Relaxed crystal structures

ScCrTaO7 (P-3m1), relaxed in r2SCAN+rVV10:
{"group": "P-3m1", "cell": {"a": 5.947, "c": 9.373}, "sites": [["Sc", "2c", 0, 0, 0.2498], ["Cr", "2d", "1/3", "2/3", 0.1807], ["Ta", "2d", "1/3", "2/3", 0.57], ["O", "2d", "1/3", "2/3", 0.3629], ["O", "6i", 0.1685, 0.8315, 0.6385], ["O", "6i", 0.1834, 0.8166, 0.1278]]}

ScCrTaO7 (P1), relaxed in r2SCAN+rVV10:
{"group": "P1", "cell": {"a": 6.693, "b": 7.858, "c": 6.403, "alpha": 107.7, "beta": 84.84, "gamma": 107.11}, "sites": [["Ta", "1a", 0.794, 0.948, 0], ["Ta", "1a", 0.1981, 0.304, 0.0037], ["Sc", "1a", 0.7954, 0.455, 0.0126], ["Sc", "1a", 0.1975, 0.8032, 0.0128], ["Cr", "1a", -0.0005, 0.2507, 0.5032], ["Cr", "1a", -0.0061, 0.7527, 0.5119], ["O", "1a", 0.1376, 0.0455, 0.0028], ["O", "1a", 0.8564, 0.2093, 0.006], ["O", "1a", 0.1332, 0.5286, 1.0111], ["O", "1a", 0.8576, 0.7287, 0.0145], ["O", "1a", 0.4823, 0.375, 0.0038], ["O", "1a", 0.5102, 0.8821, 1.013], ["O", "1a", 0.1512, 0.3633, 0.3401], ["O", "1a", 0.8506, 0.0574, 0.3414], ["O", "1a", 0.1468, 0.8687, 0.3596], ["O", "1a", 0.8422, 0.5617, 0.3571], ["O", "1a", 0.1522, 0.2174, 0.67], ["O", "1a", 0.849, 0.3649, 0.6545], ["O", "1a", 0.1414, 0.7093, 0.665], ["O", "1a", 0.8371, 0.8722, 0.6756]]}

ScCrTaO7 (Ima2), relaxed in r2SCAN+rVV10:
{"group": "Ima2", "cell": {"a": 12.157, "b": 7.365, "c": 6.168}, "sites": [["Ta", "4b", 0.25, 0.1142, 0.228], ["Sc", "4b", 0.25, 0.8702, 0.7809], ["Cr", "4a", 0, 0, 0.0067], ["O", "4b", 0.25, 0.1561, 0.8804], ["O", "4b", 0.25, 0.8609, 0.1102], ["O", "4b", 0.25, -0.0032, 0.4884], ["O", "8c", 0.0854, 0.1192, 0.1654], ["O", "8c", 0.0727, 0.869, 0.8534]]}

ScCrTaO7 (C2), relaxed in r2SCAN+rVV10:
{"group": "C2", "cell": {"a": 12.051, "b": 5.95, "c": 7.591, "beta": 90.21}, "sites": [["Ta", "4c", 0.2552, 0.228, 0.8612], ["Sc", "4c", 0.2483, 0.7622, 0.6227], ["Cr", "4c", 0.5046, -0.0206, 0.7548], ["O", "4c", 0.2361, 0.8815, 0.9105], ["O", "4c", 0.2349, 0.1014, 0.6152], ["O", "4c", 0.297, 0.4809, 0.7448], ["O", "4c", 0.419, 0.1306, 0.8783], ["O", "4c", 0.4262, 0.8332, 0.6282], ["O", "4c", 0.5902, 0.8038, 0.8629], ["O", "4c", 0.5807, 0.1517, 0.6419]]}

ScCrTaO7 (P1), relaxed in r2SCAN+rVV10:
{"group": "P1", "cell": {"a": 5.145, "b": 7.852, "c": 7.943, "alpha": 75.49, "beta": 67.25, "gamma": 59.86}, "sites": [["Ta", "1a", 0.235, 0.163, 0.901], ["Ta", "1a", 0.7629, 0.8975, 0.5758], ["Sc", "1a", 0.2376, 0.1844, 0.3878], ["Sc", "1a", 0.7586, 0.8776, 0.09], ["Cr", "1a", 0.5103, 0.5253, 0.8565], ["Cr", "1a", 0.4892, 0.5363, 0.3628], ["O", "1a", 0.0036, 0.0312, 0.9888], ["O", "1a", 0.994, 1.0296, 0.4905], ["O", "1a", 0.6622, 0.9203, 0.8428], ["O", "1a", 0.6647, 0.9188, 0.3585], ["O", "1a", 0.3301, 0.1446, 0.1183], ["O", "1a", 0.3364, 0.1404, 0.6339], ["O", "1a", 0.4914, 0.3554, 0.7862], ["O", "1a", 0.4899, 0.3602, 0.2915], ["O", "1a", 0.4961, 0.7064, 0.1987], ["O", "1a", 0.5202, 0.7015, 0.6979], ["O", "1a", 0.8485, 0.426, 0.9101], ["O", "1a", 0.8088, 0.4488, 0.4192], ["O", "1a", 0.1923, 0.6161, 0.0293], ["O", "1a", 0.1514, 0.6332, 0.5374]]}

ScCrTaO7 (P1), relaxed in r2SCAN+rVV10:
{"group": "P1", "cell": {"a": 5.11, "b": 7.859, "c": 3.958, "alpha": 75.64, "beta": 67.89, "gamma": 60.27}, "sites": [["Ta", "1a", 0.235, 0.133, 0.83], ["Sc", "1a", 0.7594, 0.8458, 0.2098], ["Cr", "1a", 0.5024, 0.4938, 0.7548], ["O", "1a", -0.0064, 0.0063, 1.012], ["O", "1a", 0.6413, 0.9011, 0.7397], ["O", "1a", 0.3037, 0.1238, 0.2965], ["O", "1a", 0.4823, 0.3212, 0.6213], ["O", "1a", 0.5073, 0.6657, 0.4303], ["O", "1a", 0.8402, 0.3996, 0.8596], ["O", "1a", 0.1859, 0.5874, 0.0983]]}

ScCrTaO7 (C2/m), relaxed in r2SCAN+rVV10:
{"group": "C2/m", "cell": {"a": 9.718, "b": 6.185, "c": 9.377, "beta": 90.41}, "sites": [["Sc", "4g", 0, 0.2401, 0], ["Ta", "4i", 0.7469, 0, 0.2251], ["Cr", "4i", 0.9139, 0.5, 0.3148], ["O", "4i", 0.9203, 0, 0.1244], ["O", "4i", 0.9198, 0.5, 0.1367], ["O", "8j", 0.1681, 0.2803, 0.1274], ["O", "4i", 0.0779, 0.5, 0.3684], ["O", "8j", 0.8367, 0.2762, 0.3609]]}

ScCrTaO7 (C2/c), relaxed in r2SCAN+rVV10:
{"group": "C2/c", "cell": {"a": 10.668, "b": 12.348, "c": 10.152, "beta": 129.33}, "sites": [["Ta", "8f", 0.0389, 0.8809, 0.0522], ["Sc", "8f", 0.6917, 0.8766, -0.0314], ["Cr", "8f", 0.6788, 0.8655, 0.6099], ["O", "8f", 0.8802, 0.9927, 0.0003], ["O", "8f", 0.8789, 0.7841, 0.0232], ["O", "8f", 0.1305, 0.7557, 1.0135], ["O", "8f", 0.6146, 0.0419, 0.9683], ["O", "8f", 0.1944, 0.8862, 0.2803], ["O", "8f", 0.8709, 0.873, 0.7594], ["O", "8f", 0.5884, 0.8778, 0.6959]]}

ScCrTaO7 (Fdd2), relaxed in r2SCAN+rVV10:
{"group": "Fdd2", "cell": {"a": 10.985, "b": 15.787, "c": 12.175}, "sites": [["Ta", "16b", 0.1439, 0.1131, 0.989], ["Sc", "16b", 0.8465, 0.1255, -0.0148], ["Cr", "16b", 0.0026, 0.3184, -0.0128], ["O", "16b", 0.0052, 0.1149, 0.083], ["O", "16b", 0.9922, 0.1188, 0.8667], ["O", "16b", 0.2384, 0.1313, 0.8476], ["O", "16b", 0.7487, 0.1303, 0.1303], ["O", "16b", 0.1703, 1.0002, -0.0203], ["O", "16b", 0.1166, 0.2529, -0.022], ["O", "16b", 0.8779, 0.2632, 0.9912]]}

ScCrTaO7 (P21), relaxed in r2SCAN+rVV10:
{"group": "P2_1", "cell": {"a": 5.151, "b": 13.986, "c": 3.958, "beta": 113.28}, "sites": [["Ta", "2a", 0.3326, 0.068, 0.95], ["Sc", "2a", 0.6527, 0.9273, 0.6061], ["Cr", "2a", 0.8734, 0.2478, 0.4393], ["O", "2a", -0.006, 0.01, 0.7794], ["O", "2a", 0.566, 0.9532, 0.0612], ["O", "2a", 0.3943, 0.0617, 0.4761], ["O", "2a", 0.6971, 0.1659, 0.1406], ["O", "2a", 0.1214, 0.1956, 0.804], ["O", "2a", 0.3452, 0.8117, 0.4512], ["O", "2a", 0.9552, 0.8179, 0.7266]]}

ScCrTaO7 (P-1), relaxed in r2SCAN+rVV10:
{"group": "P-1", "cell": {"a": 5.146, "b": 15.703, "c": 7.943, "alpha": 75.5, "beta": 67.25, "gamma": 59.86}, "sites": [["Ta", "2i", 0.2359, 0.0661, 0.6634], ["Ta", "2i", 0.7637, 0.4333, 0.338], ["Sc", "2i", 0.2396, 0.077, 0.149], ["Sc", "2i", 0.7609, 0.4236, 0.8509], ["Cr", "2i", 0.5117, 0.2472, 0.618], ["Cr", "2i", 0.4913, 0.2528, 0.1244], ["O", "2i", 0.0049, 0, 0.7507], ["O", "2i", 0.995, 0.4993, 0.2517], ["O", "2i", 0.6645, 0.4447, 0.6042], ["O", "2i", 0.6654, 0.4441, 0.1206], ["O", "2i", 0.3311, 0.057, 0.8804], ["O", "2i", 0.3384, 0.0547, 0.3955], ["O", "2i", 0.4925, 0.1623, 0.5478], ["O", "2i", 0.4922, 0.1646, 0.0531], ["O", "2i", 0.499, 0.3375, 0.9602], ["O", "2i", 0.5212, 0.3354, 0.4595], ["O", "2i", 0.8499, 0.1976, 0.6713], ["O", "2i", 0.8108, 0.2089, 0.1812], ["O", "2i", 0.1944, 0.2925, 0.7912], ["O", "2i", 0.1527, 0.3013, 0.2986]]}

ScTaO3(SO4) (P1), relaxed in r2SCAN+rVV10:
{"group": "P1", "cell": {"a": 5.007, "b": 7.666, "c": 7.973, "alpha": 75.07, "beta": 66.55, "gamma": 59.25}, "sites": [["Ta", "1a", 0.235, 0.163, 0.901], ["Ta", "1a", 0.7648, 0.8869, 0.5761], ["Sc", "1a", 0.2342, 0.1895, 0.3859], ["Sc", "1a", 0.7622, 0.8626, 0.0927], ["S", "1a", 0.5128, 0.5214, 0.8468], ["S", "1a", 0.4901, 0.5306, 0.3529], ["O", "1a", -0.0082, 0.0334, 0.989], ["O", "1a", 1.0085, 1.0163, 0.495], ["O", "1a", 0.6634, 0.9104, 0.8447], ["O", "1a", 0.6742, 0.9118, 0.3569], ["O", "1a", 0.3212, 0.1441, 0.1198], ["O", "1a", 0.3374, 0.1398, 0.6325], ["O", "1a", 0.5095, 0.3578, 0.7852], ["O", "1a", 0.4955, 0.366, 0.2885], ["O", "1a", 0.4787, 0.6971, 0.2108], ["O", "1a", 0.5214, 0.6836, 0.7013], ["O", "1a", 0.8195, 0.4383, 0.8965], ["O", "1a", 0.7829, 0.4541, 0.4061], ["O", "1a", 0.2205, 0.6043, 0.0073], ["O", "1a", 0.1849, 0.6083, 0.516]]}

ScTaO3(SO4) (C2/c), relaxed in r2SCAN+rVV10:
{"group": "C2/c", "cell": {"a": 10.496, "b": 12.212, "c": 9.751, "beta": 128.76}, "sites": [["Ta", "8f", 0.0333, 0.8776, 0.0383], ["Sc", "8f", 0.6945, 0.8786, -0.023], ["S", "8f", 0.6735, 0.8692, 0.6072], ["O", "8f", 0.8918, 0.9918, 0.0202], ["O", "8f", 0.8806, 0.7838, 0.03], ["O", "8f", 0.1172, 0.7356, 1.005], ["O", "8f", 0.6176, 0.0443, 0.9787], ["O", "8f", 0.2049, 0.8805, 0.2693], ["O", "8f", 0.8513, 0.8661, 0.7422], ["O", "8f", 0.5951, 0.8803, 0.6929]]}

ScCrTaO7 (P21/c), relaxed in r2SCAN+rVV10:
{"group": "P2_1/c", "cell": {"a": 9.563, "b": 7.473, "c": 7.745, "beta": 101.76}, "sites": [["Sc", "4e", 0.1941, 0.2353, 0.4305], ["Cr", "4e", 0.1719, 0.6485, 0.6564], ["Ta", "4e", 0.4638, 0.238, 0.7496], ["O", "4e", 0.0263, 0.7288, 0.1167], ["O", "4e", 0.1719, 0.5125, 0.4918], ["O", "4e", 0.1769, 0.5314, 0.8352], ["O", "4e", 0.2558, 0.2041, 0.6982], ["O", "4e", 0.3133, 0.7193, 0.1838], ["O", "4e", 0.429, 0.2262, 0.4879], ["O", "4e", 0.4751, 0.0028, 0.2217]]}
